Relaxed structures from a DFT study of the gas-phase protolysis SiH2I2 + CH3OH → SiHI2OCH3 + H2

They can include metastable forms and fragments. Learned potentials proposed many of the starting structures.

A free molecule (1 C, 4 H, 2 I, 1 O and 1 Si atoms, singlet), relaxed in ωB97X-D3(BJ):
9
pbc="F F F"
C 0.738 -1.074 -0.542
H 1.57 -0.868 0.151
H 0.05 -1.798 -0.075
H 1.139 -1.503 -1.47
O 0.053 0.127 -0.876
Si -0.697 1.093 0.187
H -1.277 2.218 -0.56
I -2.44 -0.112 1.348
I 0.864 1.917 1.836
